Relaxed structures from a DFT study of one Ir atom on free-standing monolayer h-BN with a 21.8° tilt boundary of pentagons and heptagons, with N-N bonds

They can include metastable forms and reference structures, such as a clean host or a free molecule. Learned potentials proposed many of the starting structures, and made any amorphous part.

A slab (B48IrN48, net moment 3 μB), relaxed in r2SCAN+rVV10:
97
Lattice="13.253 0 0 0 19.338 0 0 0 14" pbc="T T F"
N 2.929 19.326 5.57
B 3.793 1.097 5.679
B 3.797 18.22 5.706
N 5.167 0.707 5.751
N 5.173 18.615 5.765
N 3.299 2.394 5.867
N 3.305 16.93 5.941
B 1.541 19.329 5.884
N 0.966 1.363 6.006
B 6.179 1.684 5.968
N 9.916 2.393 5.98
B 1.876 2.528 6.018
N 7.584 1.371 6.089
B 12.821 1.705 6.086
B 8.487 2.536 6.084
N 5.684 3.07 6.083
N 12.316 3.082 6.096
B 4.273 3.414 6.106
B 10.899 3.426 6.098
B 1.884 16.81 6.134
B 6.184 17.659 6.082
N 0.986 17.978 6.092
N 11.775 0.73 6.166
B 10.39 1.107 6.227
N 1.405 3.873 6.244
N 8.023 3.89 6.209
B 4.279 15.923 6.229
N 5.69 16.274 6.226
B 8.156 0.019 6.306
B 6.611 4.156 6.283
B 13.25 4.163 6.282
N 10.419 4.761 6.313
N 7.58 17.993 6.271
N 3.792 4.737 6.4
B 8.981 4.958 6.407
N 1.409 15.479 6.443
N 8.03 15.473 6.446
B 8.498 16.837 6.39
B 2.359 4.941 6.47
N 12.778 5.507 6.534
N 3.796 14.606 6.549
B 6.62 15.194 6.457
B 10.894 15.949 6.5
N 12.315 16.288 6.471
N 9.918 16.986 6.477
B 12.869 17.673 6.463
N 11.817 18.705 6.493
N 9.545 0.053 6.598
N 6.145 5.498 6.561
B 4.741 5.801 6.645
B 11.371 5.817 6.583
B 2.362 14.405 6.64
B 8.983 14.401 6.647
N 10.421 14.601 6.597
B 0.001 15.198 6.559
N 6.15 13.846 6.711
N 1.878 6.246 6.826
N 8.503 6.26 6.774
B 4.745 13.539 6.781
B 11.374 13.535 6.803
N 12.781 13.847 6.767
B 10.414 18.275 6.769
B 0.459 6.547 6.866
B 7.082 6.546 6.856
N 10.907 7.141 6.926
N 8.504 13.082 6.947
N 4.278 7.129 6.976
B 0.463 12.792 7.028
B 7.084 12.79 6.994
N 1.883 13.095 6.986
B 9.48 7.265 7.107
N 4.281 12.202 7.083
N 10.908 12.194 7.069
B 2.853 7.255 7.153
N 6.6 7.882 7.207
N 13.228 7.884 7.21
B 5.189 8.263 7.193
B 11.818 8.267 7.173
B 9.48 12.064 7.238
B 5.19 11.061 7.255
B 11.82 11.058 7.251
N 6.601 11.44 7.291
N 13.23 11.44 7.305
B 2.856 12.071 7.265
N 4.638 9.658 7.373
N 11.267 9.658 7.361
N 2.369 8.476 7.646
N 8.997 8.475 7.625
B 0.971 8.826 7.589
B 7.597 8.825 7.577
B 3.2 9.654 7.617
B 9.828 9.653 7.6
B 0.973 10.481 7.633
B 7.597 10.481 7.62
N 2.372 10.829 7.708
N 8.996 10.826 7.69
Ir 11.987 18.234 8.43

A slab (B48IrN48, net moment 3 μB), relaxed in r2SCAN+rVV10:
97
Lattice="13.253 0 0 0 19.338 0 0 0 14" pbc="T T F"
N 2.924 19.324 5.792
N 9.539 19.325 5.788
N 11.773 0.703 5.927
B 3.784 1.096 5.903
B 10.397 1.097 5.891
B 3.784 18.219 5.938
B 10.404 18.22 5.94
N 5.157 0.704 5.958
N 5.158 18.612 5.977
N 11.778 18.613 5.974
N 3.299 2.396 6.118
N 9.912 2.389 6.128
B 8.146 19.327 6.063
N 0.939 1.356 6.223
N 7.581 1.353 6.21
B 6.171 1.675 6.195
B 12.756 1.681 6.225
N 3.292 16.93 6.183
N 9.914 16.935 6.193
B 6.171 17.645 6.227
B 12.796 17.637 6.206
N 0.952 17.935 6.201
N 7.581 17.968 6.239
B 1.547 19.292 6.162
B 8.487 2.515 6.294
B 1.865 16.789 6.311
B 8.489 16.808 6.343
B 1.892 2.527 6.369
N 5.679 3.053 6.389
N 12.293 3.062 6.384
B 4.269 3.4 6.421
B 10.881 3.404 6.413
N 5.678 16.27 6.435
N 12.3 16.264 6.416
B 4.265 15.923 6.464
B 10.889 15.922 6.465
N 8.02 3.849 6.585
N 1.394 3.855 6.612
B 6.609 4.125 6.646
N 1.394 15.457 6.595
N 8.02 15.475 6.633
B 13.232 4.129 6.651
N 10.405 4.717 6.746
B 6.608 15.198 6.689
B 13.233 15.189 6.661
N 3.784 4.71 6.772
B 2.35 4.919 6.85
B 8.97 4.917 6.825
B 2.348 14.398 6.848
N 3.784 14.605 6.787
N 10.408 14.608 6.796
N 6.139 5.464 6.949
N 12.765 5.467 6.943
B 8.973 14.408 6.872
B 4.734 5.774 7.019
B 11.358 5.778 7.002
B 4.734 13.544 7.037
B 11.359 13.543 7.035
N 6.139 13.857 6.982
N 12.764 13.851 6.964
N 1.868 6.223 7.203
N 8.493 6.222 7.189
B 0.446 6.519 7.245
B 7.072 6.518 7.24
N 1.868 13.093 7.208
N 8.494 13.1 7.227
N 4.269 7.11 7.33
N 10.895 7.113 7.314
N 4.27 12.205 7.338
N 10.895 12.206 7.339
B 0.446 12.798 7.253
B 7.073 12.802 7.27
B 2.842 7.243 7.498
B 9.467 7.243 7.482
N 6.589 7.868 7.547
N 13.215 7.868 7.549
B 5.179 8.252 7.518
B 11.805 8.254 7.511
B 5.179 11.064 7.526
B 11.805 11.064 7.521
B 2.842 12.073 7.502
B 9.468 12.076 7.51
N 6.589 11.45 7.564
N 13.215 11.447 7.555
N 4.63 9.657 7.659
N 11.255 9.658 7.652
N 2.357 8.481 7.945
N 8.984 8.48 7.933
B 0.958 8.828 7.881
B 7.585 8.827 7.876
B 3.189 9.658 7.889
B 9.815 9.657 7.882
B 0.958 10.487 7.883
B 7.585 10.487 7.885
N 2.357 10.833 7.947
N 8.984 10.833 7.947
Ir 1.111 0.998 8.212

A slab (B48IrN48, net moment 3 μB), relaxed in r2SCAN+rVV10:
97
Lattice="13.253 0 0 0 19.338 0 0 0 14" pbc="T T F"
Ir 0.506 1.169 5.144
N 2.945 19.331 6.538
N 9.558 0.001 6.682
B 10.418 1.114 6.729
B 3.797 18.227 6.742
B 1.502 19.3 6.666
N 11.81 0.705 6.763
B 3.79 1.098 6.755
N 5.166 0.713 6.87
B 10.42 18.241 6.899
N 5.171 18.623 6.858
N 11.793 18.626 6.932
B 8.164 0.005 6.968
B 12.803 1.735 7.031
N 3.31 2.4 7.011
N 9.934 2.406 6.978
N 3.31 16.933 6.995
N 0.974 17.938 7.029
N 0.981 1.376 7.112
N 7.597 1.368 7.098
B 6.182 1.683 7.099
B 12.825 17.644 7.106
B 6.184 17.663 7.132
B 8.507 2.528 7.172
B 1.899 2.561 7.171
B 1.882 16.801 7.16
N 9.93 16.965 7.185
N 7.596 17.99 7.171
N 5.693 3.061 7.299
N 12.305 3.083 7.328
B 4.282 3.405 7.325
B 10.899 3.418 7.319
B 4.279 15.937 7.331
N 5.694 16.286 7.33
B 8.503 16.833 7.302
B 10.907 15.948 7.438
N 12.318 16.283 7.363
N 1.411 3.865 7.521
N 8.038 3.858 7.485
N 1.413 15.475 7.498
B 6.624 4.132 7.554
B 13.247 4.142 7.587
B 0.001 15.208 7.591
B 6.622 15.217 7.607
N 8.035 15.498 7.581
N 3.798 4.718 7.676
N 10.419 4.725 7.672
B 8.985 4.927 7.738
N 3.8 14.623 7.679
B 2.365 4.929 7.763
B 2.365 14.416 7.75
B 8.988 14.431 7.823
N 10.425 14.633 7.758
N 6.155 5.472 7.857
N 12.78 5.477 7.889
B 4.749 5.782 7.926
B 11.373 5.785 7.938
B 4.749 13.562 7.939
N 6.155 13.874 7.894
N 12.782 13.871 7.9
B 11.377 13.565 7.979
N 1.884 6.231 8.13
N 8.508 6.231 8.103
B 7.087 6.528 8.148
N 1.885 13.111 8.119
B 0.463 6.53 8.179
N 4.285 7.119 8.237
N 10.911 7.122 8.242
N 4.286 12.222 8.24
B 0.464 12.815 8.175
B 7.088 12.82 8.188
N 8.509 13.119 8.159
N 10.912 12.224 8.273
B 2.86 7.253 8.413
B 9.482 7.253 8.398
N 6.604 7.879 8.448
B 5.194 8.264 8.42
B 11.821 8.265 8.435
B 5.195 11.08 8.428
B 11.822 11.08 8.444
B 2.859 12.089 8.406
B 9.484 12.093 8.436
N 13.231 7.88 8.475
N 6.604 11.465 8.471
N 13.232 11.462 8.472
N 4.646 9.67 8.558
N 11.272 9.671 8.571
N 8.997 8.494 8.838
B 0.977 8.842 8.795
B 7.599 8.84 8.775
B 3.207 9.672 8.791
B 9.83 9.67 8.793
B 0.977 10.501 8.792
B 7.599 10.5 8.788
N 2.376 10.847 8.848
N 2.376 8.495 8.853
N 8.998 10.845 8.856

A slab (B48IrN48, net moment 3 μB), relaxed in r2SCAN+rVV10:
97
Lattice="13.253 0 0 0 19.338 0 0 0 14" pbc="T T F"
Ir 11.92 18.02 4.999
B 10.402 18.196 6.639
N 9.537 0.011 6.708
N 2.934 0.005 6.853
N 11.813 18.66 6.88
N 5.168 0.719 7.043
B 3.795 1.112 6.991
B 10.385 1.085 7.038
B 3.797 18.236 6.993
N 5.168 18.629 7.048
B 8.166 -0.002 7.084
N 11.775 0.714 7.104
B 12.841 17.618 7.095
B 1.541 19.334 7.11
N 3.299 2.398 7.237
N 3.308 16.947 7.23
N 9.922 16.952 7.155
N 0.963 1.357 7.285
N 7.592 1.35 7.34
B 6.184 1.677 7.313
B 12.813 1.679 7.336
B 6.188 17.662 7.276
N 0.981 17.975 7.26
N 7.595 17.981 7.258
N 9.919 2.354 7.396
B 1.875 2.52 7.397
N 12.312 16.272 7.422
B 1.885 16.816 7.364
B 8.51 16.828 7.366
B 8.492 2.501 7.492
N 5.687 3.053 7.523
B 4.275 3.402 7.54
B 4.282 15.94 7.515
B 10.891 15.951 7.481
N 5.693 16.288 7.488
N 12.313 3.035 7.593
N 1.407 15.483 7.64
B 10.896 3.368 7.658
N 1.403 3.846 7.715
B 13.246 15.207 7.699
N 8.037 15.503 7.708
N 8.027 3.837 7.773
B 6.616 4.122 7.795
B 13.246 4.117 7.811
N 3.797 14.625 7.839
B 6.626 15.222 7.755
N 3.793 4.715 7.875
B 2.36 14.421 7.897
B 8.986 14.438 7.948
N 10.42 14.644 7.87
N 10.419 4.689 7.967
B 2.357 4.916 7.95
B 8.981 4.901 8.016
N 6.154 13.88 8.047
N 12.777 13.874 8.02
N 6.149 5.466 8.075
N 12.776 5.456 8.103
B 4.744 5.779 8.122
B 4.749 13.565 8.093
B 11.37 13.574 8.101
B 11.37 5.764 8.174
N 1.878 6.223 8.304
N 8.504 6.217 8.336
B 0.458 12.818 8.304
B 7.087 12.826 8.334
N 1.88 13.114 8.253
N 8.507 13.126 8.297
B 0.457 6.52 8.358
B 7.083 6.521 8.36
N 4.28 7.12 8.412
N 10.907 7.111 8.442
N 4.283 12.224 8.387
N 10.908 12.232 8.404
B 2.854 12.093 8.544
B 9.479 7.247 8.599
B 2.853 7.252 8.575
N 6.599 7.878 8.632
N 13.226 7.876 8.633
B 5.19 8.265 8.59
B 11.816 8.262 8.601
B 5.192 11.083 8.577
B 11.816 11.085 8.579
N 6.601 11.47 8.617
N 13.227 11.467 8.603
B 9.48 12.1 8.569
N 4.643 9.673 8.712
N 11.268 9.673 8.716
B 0.97 8.844 8.935
B 7.596 8.846 8.938
B 3.201 9.675 8.933
B 9.827 9.675 8.938
B 0.97 10.504 8.922
B 7.597 10.506 8.931
N 2.368 8.499 8.997
N 8.994 8.5 9.001
N 2.369 10.85 8.979
N 8.996 10.851 8.989

A slab (B48IrN48, net moment 3 μB), relaxed in r2SCAN+rVV10:
97
Lattice="13.253 0 0 0 19.338 0 0 0 14" pbc="T T F"
Ir 0.04 18.442 5.182
N 2.899 0.006 6.447
N 9.578 0.013 6.589
B 10.441 18.239 6.57
N 11.891 18.678 6.628
B 1.453 0.016 6.699
N 5.15 0.726 6.735
B 3.763 1.112 6.652
B 3.763 18.25 6.689
N 9.963 16.95 6.846
N 5.149 18.632 6.758
B 8.17 19.336 6.871
B 10.419 1.082 6.986
N 3.29 2.401 6.971
B 8.519 16.82 7.033
N 3.298 16.961 7.025
B 6.175 17.666 6.981
N 7.601 17.975 6.956
N 11.789 0.708 7.074
N 7.586 1.337 7.129
N 0.962 1.391 7.115
B 6.168 1.671 7.061
B 12.839 17.598 7.094
B 1.871 2.527 7.208
N 5.692 16.29 7.207
N 0.985 17.981 7.241
B 12.825 1.689 7.251
N 9.921 2.333 7.348
N 5.684 3.047 7.293
B 4.267 3.392 7.31
B 10.911 15.936 7.265
B 4.277 15.953 7.296
B 1.893 16.822 7.275
B 8.49 2.485 7.357
B 6.628 15.218 7.442
N 8.047 15.491 7.352
N 12.308 16.275 7.383
N 12.311 3.031 7.544
B 10.897 3.356 7.606
N 1.405 3.847 7.577
N 8.024 3.823 7.623
B 6.611 4.111 7.603
B 8.989 14.419 7.624
N 10.424 14.627 7.595
B -0.001 15.216 7.642
N 1.412 15.503 7.595
B 13.25 4.112 7.718
N 3.792 4.705 7.683
N 3.8 14.642 7.663
B 2.358 4.912 7.788
N 6.158 13.879 7.758
B 2.367 14.433 7.782
N 10.415 4.679 7.881
B 8.978 4.887 7.893
N 6.148 5.456 7.886
B 4.742 5.769 7.929
B 4.752 13.572 7.868
B 11.375 13.567 7.895
N 12.781 13.876 7.898
N 12.776 5.451 8.002
B 7.088 12.818 8.037
N 8.51 13.114 7.987
B 11.37 5.756 8.072
N 1.881 6.221 8.148
N 1.885 13.123 8.119
N 8.5 6.209 8.19
B 0.46 6.517 8.223
B 7.079 6.512 8.184
N 4.282 7.115 8.217
N 4.287 12.232 8.18
N 10.911 12.225 8.175
B 0.464 12.82 8.169
N 10.906 7.106 8.314
B 5.193 11.083 8.343
N 6.603 11.469 8.344
B 9.48 12.093 8.3
B 2.857 7.25 8.396
N 6.598 7.874 8.436
B 5.191 8.261 8.384
B 11.82 11.081 8.393
N 13.23 11.466 8.445
B 2.863 12.096 8.37
B 9.475 7.242 8.45
N 13.229 7.877 8.484
B 11.818 8.258 8.452
N 4.646 9.675 8.496
N 11.269 9.673 8.538
B 7.591 8.848 8.729
B 3.208 9.675 8.737
B 9.824 9.678 8.735
B 7.594 10.507 8.678
N 8.991 10.854 8.738
N 2.377 8.501 8.814
N 8.989 8.505 8.818
B 0.978 8.845 8.768
B 0.979 10.504 8.754
N 2.379 10.851 8.797

A slab (B48IrN48, net moment 3 μB), relaxed in r2SCAN+rVV10:
97
Lattice="13.253 0 0 0 19.338 0 0 0 14" pbc="T T F"
Ir 0.496 18.197 5.136
N 2.934 0.027 6.537
N 9.549 0.018 6.679
B 1.492 0.057 6.666
B 3.787 1.129 6.748
B 10.409 18.242 6.716
B 3.78 18.259 6.744
N 11.801 18.652 6.756
N 5.162 0.733 6.859
N 11.784 0.729 6.938
B 10.411 1.114 6.908
N 5.156 18.643 6.861
B 8.154 0.012 6.964
N 0.964 1.416 7.038
N 3.3 2.421 7.011
N 9.925 16.948 6.955
N 3.3 16.954 6.991
B 12.793 17.62 7.018
B 6.174 1.691 7.139
B 12.816 1.71 7.118
B 6.172 17.672 7.084
N 0.971 17.979 7.103
N 7.587 17.987 7.085
N 7.586 1.364 7.176
N 9.921 2.388 7.205
B 1.873 2.552 7.177
B 1.889 16.793 7.151
B 8.497 16.826 7.151
B 8.493 2.52 7.318
N 5.684 3.068 7.347
B 4.27 3.416 7.35
B 4.272 15.948 7.301
B 10.889 15.935 7.294
N 5.683 16.292 7.276
N 12.295 16.27 7.305
N 12.308 3.069 7.385
B 10.897 3.403 7.461
N 1.403 3.877 7.521
B 6.615 15.22 7.527
N 1.401 15.487 7.495
N 8.028 15.495 7.458
N 8.025 3.854 7.602
B 6.612 4.135 7.627
B 13.244 4.143 7.615
N 3.789 14.634 7.647
N 10.41 14.627 7.642
B 13.237 15.211 7.561
N 3.79 4.729 7.703
B 2.355 14.423 7.734
B 8.975 14.425 7.708
N 10.415 4.718 7.784
B 2.355 4.936 7.775
B 8.979 4.92 7.847
N 6.145 13.88 7.829
N 6.146 5.478 7.915
N 12.773 5.48 7.925
B 4.74 13.571 7.899
B 11.363 13.567 7.911
N 12.771 13.875 7.861
B 4.739 5.79 7.96
B 11.367 5.787 8.003
N 1.876 6.241 8.144
B 7.077 12.825 8.122
N 1.874 13.121 8.101
N 8.498 13.121 8.074
N 8.5 6.233 8.182
B 0.454 6.537 8.197
B 7.078 6.532 8.207
N 4.276 12.234 8.214
N 10.901 12.231 8.218
B 0.453 12.822 8.153
N 4.276 7.132 8.256
N 10.902 7.129 8.29
B 2.849 7.264 8.424
B 5.186 8.274 8.435
B 5.184 11.09 8.405
B 11.811 11.089 8.421
N 6.594 11.475 8.429
B 2.85 12.101 8.389
B 9.472 12.101 8.374
B 9.474 7.261 8.452
N 6.594 7.889 8.482
N 13.223 7.892 8.486
B 11.812 8.274 8.453
N 13.221 11.474 8.457
N 4.637 9.685 8.554
N 11.262 9.684 8.567
B 0.967 8.855 8.797
B 7.589 8.856 8.791
B 3.197 9.685 8.787
B 9.82 9.686 8.789
B 0.967 10.515 8.784
B 7.589 10.516 8.763
N 2.366 10.862 8.838
N 8.987 10.863 8.821
N 2.366 8.51 8.857
N 8.988 8.512 8.864

A slab (B48IrN48, net moment 3 μB), relaxed in r2SCAN+rVV10:
97
Lattice="13.253 0 0 0 19.338 0 0 0 14" pbc="T T F"
N 2.384 8.493 4.876
N 8.994 8.494 4.872
B 0.985 8.84 4.912
B 7.597 8.838 4.95
B 3.215 9.67 4.943
B 9.828 9.67 4.918
B 0.985 10.499 4.914
N 2.384 10.847 4.879
N 8.994 10.845 4.875
B 7.597 10.5 4.952
N 11.274 9.669 5.111
N 6.605 7.864 5.25
N 13.235 7.872 5.193
B 11.823 8.254 5.223
N 4.654 9.669 5.173
B 11.823 11.085 5.227
N 13.235 11.466 5.198
B 2.865 7.24 5.292
B 9.481 7.235 5.251
B 5.198 8.254 5.294
B 5.198 11.084 5.297
N 6.605 11.474 5.255
B 2.865 12.098 5.299
B 9.481 12.104 5.257
N 10.912 7.101 5.385
N 10.912 12.237 5.392
N 1.889 6.21 5.548
N 8.509 6.2 5.515
B 0.469 6.517 5.472
B 7.088 6.502 5.507
N 4.291 7.105 5.467
N 4.291 12.233 5.474
B 0.469 12.821 5.479
B 7.088 12.835 5.514
N 8.509 13.137 5.524
N 1.889 13.127 5.557
N 12.784 5.461 5.721
B 11.375 5.756 5.666
B 11.375 13.581 5.675
N 12.784 13.877 5.73
N 6.16 5.441 5.797
B 4.754 5.759 5.756
B 4.754 13.578 5.765
N 6.16 13.896 5.806
N 10.42 4.686 5.918
B 2.367 4.905 5.931
B 8.986 4.886 5.853
B 2.367 14.432 5.941
B 8.986 14.451 5.863
N 10.42 14.651 5.927
N 3.803 4.696 6.011
N 3.803 14.641 6.021
N 8.044 3.812 6.111
B 0.003 4.144 6.081
B 6.63 4.096 6.09
B 0.003 15.193 6.089
B 6.629 15.241 6.099
N 8.044 15.525 6.12
N 1.409 3.851 6.206
N 1.409 15.486 6.215
B 10.896 3.4 6.348
N 5.7 3.03 6.39
N 12.316 3.114 6.407
B 4.28 3.382 6.368
B 10.896 15.938 6.356
B 4.28 15.956 6.377
N 12.316 16.224 6.414
N 5.7 16.307 6.398
B 8.522 2.492 6.475
B 8.522 16.846 6.481
N 7.628 1.336 6.649
B 6.201 1.657 6.635
B 1.861 2.526 6.589
B 1.861 16.812 6.596
B 6.201 17.681 6.64
N 3.295 2.392 6.702
N 9.939 2.371 6.69
N 3.295 16.946 6.71
N 9.939 16.967 6.697
N 7.628 18.002 6.653
B 8.246 0 6.887
N 5.162 0.715 6.898
N 0.921 1.404 6.86
N 0.921 17.935 6.864
N 5.162 18.624 6.901
B 1.475 0.001 7.029
B 3.78 1.105 6.968
B 12.802 1.889 7.023
B 12.802 17.45 7.028
B 3.78 18.234 6.972
N 2.908 0.001 7.144
N 9.634 0.001 7.356
B 10.43 1.214 7.36
B 10.43 18.126 7.363
N 11.797 1.276 7.855
N 11.797 18.065 7.859
Ir 12.274 0.003 9.128

A slab (B48IrN48, net moment 3 μB), relaxed in r2SCAN+rVV10:
97
Lattice="13.253 0 0 0 19.338 0 0 0 14" pbc="T T F"
Ir 13.187 19.171 5.039
N 0.78 17.284 5.377
N 11.741 17.975 5.41
B 12.67 16.927 5.687
N 11.965 1.203 5.83
B 10.45 18.119 6.028
B 1.802 16.526 6.077
N 9.699 0.012 6.202
B 10.557 1.194 6.23
B 1.443 0.457 6.273
N 3.233 16.879 6.283
B 3.675 18.236 6.35
N 2.821 0.075 6.415
N 12.212 15.822 6.412
B 12.833 2.089 6.525
N 9.909 16.879 6.528
B 8.274 0.01 6.6
N 5.077 18.622 6.559
N 0.998 1.756 6.659
N 1.374 15.247 6.67
B 4.227 15.91 6.749
B 6.154 17.672 6.723
N 7.604 18.001 6.731
N 5.122 0.708 6.781
B 3.751 1.134 6.764
N 10.004 2.407 6.816
B 10.819 15.762 6.766
B 8.495 16.812 6.834
N 7.654 1.351 6.88
B 13.22 14.922 6.854
N 5.653 16.281 6.866
B 6.209 1.649 6.999
N 3.332 2.441 7.092
B 8.57 2.516 7.051
B 1.934 2.742 7.105
N 12.34 3.287 7.115
N 3.774 14.579 7.133
B 10.912 3.487 7.185
B 2.341 14.309 7.181
B 6.586 15.224 7.234
N 8.005 15.502 7.236
N 5.734 3.032 7.329
B 4.327 3.414 7.42
N 10.365 14.564 7.396
N 8.085 3.839 7.463
N 1.446 4.007 7.523
N 12.755 13.733 7.502
B 8.937 14.421 7.547
B 6.669 4.111 7.573
B 0.027 4.279 7.553
B 4.725 13.558 7.553
N 6.128 13.884 7.576
N 10.434 4.756 7.664
B 9.004 4.935 7.747
B 11.338 13.511 7.687
N 3.838 4.731 7.796
N 1.873 13.069 7.767
B 2.409 5.003 7.877
N 6.189 5.461 7.899
B 0.456 12.752 7.905
N 12.798 5.559 7.973
B 4.787 5.793 8.011
B 11.381 5.824 7.985
N 4.274 12.231 7.953
B 7.052 12.847 7.984
N 8.47 13.141 7.998
N 8.525 6.24 8.133
B 7.107 6.536 8.162
B 2.854 12.096 8.161
N 10.882 12.227 8.158
N 1.913 6.283 8.291
B 0.484 6.589 8.318
N 4.31 7.139 8.312
N 10.916 7.154 8.308
B 5.183 11.11 8.254
N 6.584 11.499 8.321
B 9.45 12.123 8.33
B 9.483 7.28 8.432
N 6.615 7.899 8.415
B 5.208 8.294 8.406
B 11.806 11.096 8.394
N 13.227 11.46 8.387
B 2.892 7.3 8.542
B 11.825 8.301 8.514
N 4.651 9.707 8.482
N 13.243 7.932 8.615
N 11.258 9.703 8.593
B 7.591 8.878 8.732
B 7.573 10.543 8.699
N 8.986 8.532 8.837
B 3.223 9.728 8.773
B 9.81 9.712 8.782
B 0.99 10.546 8.782
N 2.389 10.906 8.757
N 8.969 10.889 8.798
B 1.001 8.894 8.908
N 2.407 8.553 8.961

A slab (B48IrN48, net moment 3 μB), relaxed in r2SCAN+rVV10:
97
Lattice="13.253 0 0 0 19.338 0 0 0 14" pbc="T T F"
Ir 12.273 -0.001 4.873
N 11.797 1.274 6.144
N 11.797 18.063 6.145
N 9.634 0 6.643
B 10.43 1.212 6.638
B 10.43 18.125 6.639
N 2.908 0 6.857
B 1.475 0 6.974
B 3.78 1.104 7.029
B 12.802 1.888 6.976
B 12.802 17.45 6.978
B 3.78 18.234 7.031
B 8.246 0 7.113
N 5.162 0.714 7.1
N 0.921 1.403 7.14
N 0.921 17.935 7.141
N 5.162 18.624 7.101
N 7.628 1.336 7.348
N 3.295 2.392 7.293
N 9.939 2.371 7.306
N 3.295 16.946 7.296
N 9.939 16.968 7.308
B 6.201 1.657 7.361
B 1.861 2.526 7.407
B 1.861 16.812 7.41
B 6.201 17.681 7.364
N 7.628 18.002 7.35
B 8.522 2.492 7.521
B 8.522 16.846 7.524
N 5.7 3.031 7.604
N 12.316 3.114 7.59
B 4.28 3.382 7.626
B 10.896 3.4 7.648
B 4.28 15.956 7.63
N 12.316 16.224 7.593
N 5.7 16.308 7.608
B 10.896 15.938 7.651
N 1.409 3.852 7.79
N 1.409 15.487 7.793
N 8.044 3.812 7.883
B 0.003 4.145 7.915
B 6.629 4.096 7.903
B 0.003 15.194 7.918
B 6.63 15.242 7.907
N 8.044 15.526 7.887
N 3.803 4.697 7.982
N 3.803 14.642 7.987
N 10.42 4.686 8.077
B 2.367 4.905 8.063
B 8.986 4.887 8.141
B 2.367 14.433 8.067
B 8.986 14.452 8.144
N 10.42 14.652 8.08
N 6.16 5.442 8.196
B 4.754 5.76 8.238
B 4.754 13.579 8.242
N 6.16 13.897 8.201
N 12.784 5.461 8.274
B 11.375 5.756 8.329
B 11.375 13.582 8.332
N 12.784 13.878 8.278
N 1.889 6.211 8.447
N 8.509 6.2 8.479
B 0.468 6.517 8.524
B 7.088 6.503 8.488
N 4.291 7.105 8.528
N 4.291 12.233 8.531
B 0.469 12.821 8.527
B 7.088 12.836 8.491
N 1.889 13.128 8.45
N 8.509 13.138 8.482
N 10.912 7.101 8.611
N 10.912 12.237 8.614
B 2.865 7.24 8.703
B 9.481 7.235 8.745
N 6.605 7.864 8.747
B 5.198 8.254 8.704
B 5.198 11.085 8.705
N 6.605 11.474 8.749
B 2.865 12.098 8.706
B 9.481 12.104 8.748
N 13.235 7.872 8.804
B 11.823 8.253 8.775
N 4.654 9.669 8.826
B 11.823 11.085 8.777
N 13.235 11.466 8.806
N 11.274 9.669 8.89
B 7.597 8.838 9.049
B 7.597 10.5 9.05
N 2.384 8.492 9.122
N 8.993 8.494 9.126
B 0.985 8.839 9.087
B 3.215 9.669 9.057
B 9.828 9.669 9.083
B 0.985 10.499 9.088
N 2.384 10.846 9.123
N 8.993 10.844 9.127

A slab (B48IrN48, net moment 3 μB), relaxed in r2SCAN+rVV10:
97
Lattice="13.253 0 0 0 19.338 0 0 0 14" pbc="T T F"
N 12.301 16.099 5.811
B 12.766 17.466 5.923
B 10.868 15.87 5.998
B 13.24 15.055 6.106
N 9.918 16.972 6.072
N 11.852 18.534 6.081
N 1.399 15.38 6.191
N 10.396 14.54 6.283
B 1.87 16.734 6.281
B 8.506 16.818 6.336
N 0.919 17.881 6.265
N 12.768 13.733 6.425
B 2.361 14.326 6.449
N 8.026 15.457 6.396
B 4.28 15.906 6.412
N 3.281 16.928 6.393
B 10.479 18.242 6.404
B 8.971 14.363 6.491
N 3.796 14.554 6.462
B 6.619 15.179 6.508
N 5.686 16.272 6.462
B 11.352 13.474 6.553
B 6.186 17.661 6.576
N 7.612 17.977 6.572
B 3.746 18.223 6.648
B 1.418 0.003 6.741
B 4.746 13.502 6.737
N 6.147 13.824 6.697
N 5.129 18.608 6.72
N 0.891 1.427 6.835
N 1.874 13.024 6.793
N 2.857 19.301 6.845
N 5.128 0.685 6.873
B 3.742 1.069 6.903
N 3.27 2.38 6.928
B 1.837 2.553 6.913
B 0.451 12.733 6.859
N 8.496 13.066 6.88
B 8.238 19.294 6.897
B 6.184 1.636 7.008
N 10.893 12.185 7.024
B 7.08 12.781 7.003
N 7.612 1.303 7.06
N 5.684 3.029 7.122
B 4.267 3.393 7.091
N 1.388 3.913 7.077
N 4.278 12.184 7.091
N 9.677 19.239 7.059
B 8.515 2.463 7.24
N 12.295 3.135 7.19
B 13.234 4.21 7.167
B 2.848 12.065 7.246
B 12.794 1.789 7.299
B 10.882 3.4 7.34
N 8.031 3.83 7.301
B 6.617 4.117 7.285
N 3.789 4.742 7.254
B 2.353 4.969 7.275
N 12.761 5.555 7.335
B 9.472 12.079 7.251
N 9.942 2.309 7.393
N 10.399 4.742 7.385
B 8.967 4.93 7.444
N 6.146 5.485 7.444
B 4.741 5.809 7.447
B 11.353 5.832 7.446
B 5.186 11.082 7.43
B 11.804 11.082 7.369
N 6.595 11.467 7.423
N 13.218 11.451 7.357
B 10.495 1.004 7.49
N 1.872 6.295 7.551
B 0.452 6.605 7.566
N 4.275 7.165 7.648
N 10.889 7.18 7.644
N 8.49 6.267 7.656
B 7.072 6.561 7.663
B 5.185 8.311 7.748
B 11.805 8.326 7.714
N 4.631 9.715 7.74
N 11.251 9.723 7.704
B 2.848 7.319 7.807
B 9.466 7.312 7.841
N 6.592 7.934 7.841
N 13.218 7.96 7.793
N 11.879 0.864 7.94
B 0.961 10.566 7.859
B 7.592 10.563 7.873
N 2.36 10.915 7.878
N 8.991 10.917 7.874
Ir 12.79 18.513 7.86
B 3.193 9.742 7.983
B 9.816 9.744 7.963
B 0.964 8.928 8.074
B 7.589 8.92 8.083
N 2.363 8.582 8.189
N 8.988 8.585 8.188
